Relaxed crystal structures

Zr3C2S (P63/mmc), relaxed in r2SCAN:
{"group": "P6_3/mmc", "cell": {"a": 3.41, "c": 17.561}, "sites": [["Zr", "2a", 0, 0, 0], ["Zr", "4f", "1/3", "2/3", 0.1443], ["C", "4f", "1/3", "2/3", 0.5796], ["S", "2b", 0, 0, 0.25]]}

Zr4Ga2S (C2/m), relaxed in r2SCAN:
{"group": "C2/m", "cell": {"a": 11.028, "b": 3.795, "c": 7.891, "beta": 124.17}, "sites": [["Zr", "4i", 0.0998, 0, 0.3776], ["Zr", "4i", 0.3269, 0, 0.9235], ["Ga", "4i", 0.3787, 0, 0.3318], ["S", "2a", 0, 0, 0]]}

Zr3S (Cmcm), relaxed in r2SCAN:
{"group": "Cmcm", "cell": {"a": 3.632, "b": 10.166, "c": 8.482}, "sites": [["Zr", "4c", 0, 0.0572, 0.25], ["Zr", "8f", 0, 0.3604, 0.046], ["S", "4c", 0, 0.7701, 0.25]]}

Zr3TlS (Pm-3m), relaxed in r2SCAN:
{"group": "Pm-3m", "cell": {"a": 4.824}, "sites": [["Tl", "1a", 0, 0, 0], ["S", "1b", 0.5, 0.5, 0.5], ["Zr", "3c", 0, 0.5, 0.5]]}

Zr3TlO (Pm-3m), relaxed in r2SCAN:
{"group": "Pm-3m", "cell": {"a": 4.513}, "sites": [["Tl", "1a", 0, 0, 0], ["O", "1b", 0.5, 0.5, 0.5], ["Zr", "3c", 0, 0.5, 0.5]]}
